Relaxed structures: Cs2LiAlCl6

The amount of Sn in Cs2LiAlCl6 was varied, by putting it in place of one Al atom in cells of 60 and 40 atoms. In each cell the atoms and the lattice relaxed.

Cs2LiAlCl6 (P-3m1), relaxed in HSE06:
{"group": "P-3m1", "cell": {"a": 7.319, "c": 6.1}, "sites": [["Al", "1b", 0, 0, 0.5], ["Cl", "6i", 0.149, 0.298, 0.2745], ["Cs", "2d", "1/3", "2/3", 0.745], ["Li", "1a", 0, 0, 0]]}

Cs2LiAlCl6 (P-3m1), relaxed in PBEsol:
{"group": "P-3m1", "cell": {"a": 7.128, "c": 6.004}, "sites": [["Al", "1b", 0, 0, 0.5], ["Cl", "6i", 0.1531, 0.3062, 0.2721], ["Cs", "2d", "1/3", "2/3", 0.7481], ["Li", "1a", 0, 0, 0]]}

Cs2LiAlCl6 (P-3m1), relaxed in r2SCAN50:
{"group": "P-3m1", "cell": {"a": 7.177, "c": 6.002}, "sites": [["Al", "1b", 0, 0, 0.5], ["Cl", "6i", 0.1511, 0.3022, 0.2734], ["Cs", "2d", "1/3", "2/3", 0.7538], ["Li", "1a", 0, 0, 0]]}

Sn substituting for Al in Cs2LiAlCl6 (P-3m1), 16.7% Sn, spin-polarized, relaxed in HSE06:
{"group": "P-31m", "cell": {"a": 12.731, "c": 12.302}, "sites": [["Al", "1a", 0, 0, 0], ["Al", "2c", "1/3", "2/3", 0], ["Al", "2d", "1/3", "2/3", 0.5], ["Cl", "6k", 0, 0.1487, 0.1111], ["Cl", "6k", 0, 0.1625, 0.6283], ["Cl", "12l", 0.1851, 0.5184, 0.1122], ["Cl", "12l", 0.1852, 0.5184, 0.6121], ["Cs", "6k", 0, 0.3335, 0.8799], ["Cs", "6k", 0, 0.3369, 0.3771], ["Li", "2e", 0, 0, 0.2421], ["Li", "4h", "1/3", "2/3", 0.2501], ["Sn", "1b", 0, 0, 0.5]]}

Sn substituting for Al in Cs2LiAlCl6 (P-3m1), 16.7% Sn, spin-polarized, relaxed in PBEsol:
{"group": "P-31m", "cell": {"a": 12.395, "c": 12.112}, "sites": [["Al", "1a", 0, 0, 0], ["Al", "2c", "1/3", "2/3", 0], ["Al", "2d", "1/3", "2/3", 0.5], ["Cl", "6k", 0, 0.1528, 0.8876], ["Cl", "6k", 0, 0.1669, 0.3704], ["Cl", "12l", 0.181, 0.5143, 0.8865], ["Cl", "12l", 0.1811, 0.5143, 0.3867], ["Cs", "6k", 0, 0.3337, 0.1207], ["Cs", "6k", 0, 0.3365, 0.6238], ["Li", "2e", 0, 0, 0.2432], ["Li", "4h", "1/3", "2/3", 0.2502], ["Sn", "1b", 0, 0, 0.5]]}

Sn substituting for Al in Cs2LiAlCl6 (P-3m1), 16.7% Sn, spin-polarized, relaxed in r2SCAN:
{"group": "P-31m", "cell": {"a": 12.563, "c": 12.19}, "sites": [["Al", "1b", 0, 0, 0.5], ["Al", "2c", "1/3", "2/3", 0], ["Al", "2d", "1/3", "2/3", 0.5], ["Cl", "6k", 0, 0.1513, 0.388], ["Cl", "6k", 0, 0.1655, 0.8713], ["Cl", "12l", 0.1826, 0.5158, 0.3869], ["Cl", "12l", 0.1826, 0.5158, 0.8871], ["Cs", "6k", 0, 0.334, 0.6237], ["Cs", "6k", 0, 0.3362, 0.1275], ["Li", "2e", 0, 0, 0.257], ["Li", "4h", "1/3", "2/3", 0.2497], ["Sn", "1a", 0, 0, 0]]}

Sn substituting for Al in Cs2LiAlCl6 (P-3m1), 16.7% Sn, spin-polarized, relaxed in r2SCAN50:
{"group": "P-31m", "cell": {"a": 12.486, "c": 12.112}, "sites": [["Al", "1b", 0, 0, 0.5], ["Al", "2c", "1/3", "2/3", 0], ["Al", "2d", "1/3", "2/3", 0.5], ["Cl", "6k", 0, 0.1508, 0.3883], ["Cl", "6k", 0, 0.1644, 0.8716], ["Cl", "12l", 0.1831, 0.5164, 0.3872], ["Cl", "12l", 0.1831, 0.5164, 0.8873], ["Cs", "6k", 0, 0.3339, 0.6234], ["Cs", "6k", 0, 0.3365, 0.127], ["Li", "2e", 0, 0, 0.2572], ["Li", "4h", "1/3", "2/3", 0.2498], ["Sn", "1a", 0, 0, 0]]}

Sn substituting for Al in Cs2LiAlCl6 (P-3m1), 25% Sn, spin-polarized, relaxed in HSE06:
{"group": "C2/m", "cell": {"a": 12.365, "b": 14.73, "c": 14.165, "beta": 115.79}, "sites": [["Al", "2a", 0, 0, 0], ["Al", "4f", 0.25, 0.25, 0.5], ["Cl", "4i", 0.0369, 0, 0.8513], ["Cl", "4i", 0.0475, 0.5, 0.838], ["Cl", "8j", 0.1009, 0.1388, 0.426], ["Cl", "8j", 0.1016, 0.3608, 0.4263], ["Cl", "8j", 0.1475, 0.111, 0.074], ["Cl", "8j", 0.1686, 0.3786, 0.0811], ["Cl", "8j", 0.212, 0.25, 0.6477], ["Cs", "4i", 0.2115, 0, 0.663], ["Cs", "4i", 0.2137, 0.5, 0.6667], ["Cs", "8j", 0.0368, 0.2474, 0.8313], ["Li", "4h", 0, 0.2504, 0.5], ["Li", "4i", 0.242, 0, 0.0002], ["Sn", "2b", 0, 0.5, 0]]}

Sn substituting for Al in Cs2LiAlCl6 (P-3m1), 25% Sn, spin-polarized, relaxed in PBEsol:
{"group": "C2/m", "cell": {"a": 12.164, "b": 14.341, "c": 13.822, "beta": 116.03}, "sites": [["Al", "2a", 0, 0, 0], ["Al", "4f", 0.25, 0.25, 0.5], ["Cl", "4i", 0.0361, 0, 0.8472], ["Cl", "4i", 0.0464, 0.5, 0.8336], ["Cl", "8j", 0.0984, 0.1359, 0.4239], ["Cl", "8j", 0.0994, 0.364, 0.4242], ["Cl", "8j", 0.1499, 0.1142, 0.0761], ["Cl", "8j", 0.1711, 0.3753, 0.0832], ["Cl", "8j", 0.2127, 0.2501, 0.6518], ["Cs", "4i", 0.2095, 0, 0.6635], ["Cs", "4i", 0.2128, 0.5, 0.6665], ["Cs", "8j", 0.0375, 0.248, 0.8315], ["Li", "4h", 0, 0.2506, 0.5], ["Li", "4i", 0.2431, 0, 0.0002], ["Sn", "2b", 0, 0.5, 0]]}

Sn substituting for Al in Cs2LiAlCl6 (P-3m1), 25% Sn, spin-polarized, relaxed in r2SCAN:
{"group": "C2/m", "cell": {"a": 12.245, "b": 14.535, "c": 13.99, "beta": 115.87}, "sites": [["Al", "2a", 0, 0, 0], ["Al", "4f", 0.25, 0.25, 0.5], ["Cl", "4i", 0.0365, 0, 0.8487], ["Cl", "4i", 0.0461, 0.5, 0.8349], ["Cl", "8j", 0.0991, 0.137, 0.4246], ["Cl", "8j", 0.1003, 0.3629, 0.4249], ["Cl", "8j", 0.1491, 0.113, 0.0754], ["Cl", "8j", 0.1699, 0.3763, 0.0825], ["Cl", "8j", 0.2123, 0.2501, 0.6502], ["Cs", "4i", 0.2053, 0, 0.6637], ["Cs", "4i", 0.2097, 0.5, 0.666], ["Cs", "8j", 0.0402, 0.2485, 0.8315], ["Li", "4h", 0, 0.2507, 0.5], ["Li", "4i", 0.2428, 0, 0.0003], ["Sn", "2b", 0, 0.5, 0]]}

Sn substituting for Al in Cs2LiAlCl6 (P-3m1), 25% Sn, spin-polarized, relaxed in r2SCAN50:
{"group": "C2/m", "cell": {"a": 12.164, "b": 14.445, "c": 13.903, "beta": 115.86}, "sites": [["Al", "2a", 0, 0, 0], ["Al", "4f", 0.25, 0.25, 0.5], ["Cl", "4i", 0.0366, 0, 0.8493], ["Cl", "4i", 0.0465, 0.5, 0.8361], ["Cl", "8j", 0.0995, 0.1374, 0.4248], ["Cl", "8j", 0.1008, 0.3625, 0.4253], ["Cl", "8j", 0.1487, 0.1126, 0.0751], ["Cl", "8j", 0.1692, 0.3772, 0.082], ["Cl", "8j", 0.2123, 0.2501, 0.6497], ["Cs", "4i", 0.2059, 0, 0.6633], ["Cs", "4i", 0.2098, 0.5, 0.6662], ["Cs", "8j", 0.0401, 0.248, 0.8314], ["Li", "4h", 0, 0.2506, 0.5], ["Li", "4i", 0.2426, 0, 0.0004], ["Sn", "2b", 0, 0.5, 0]]}
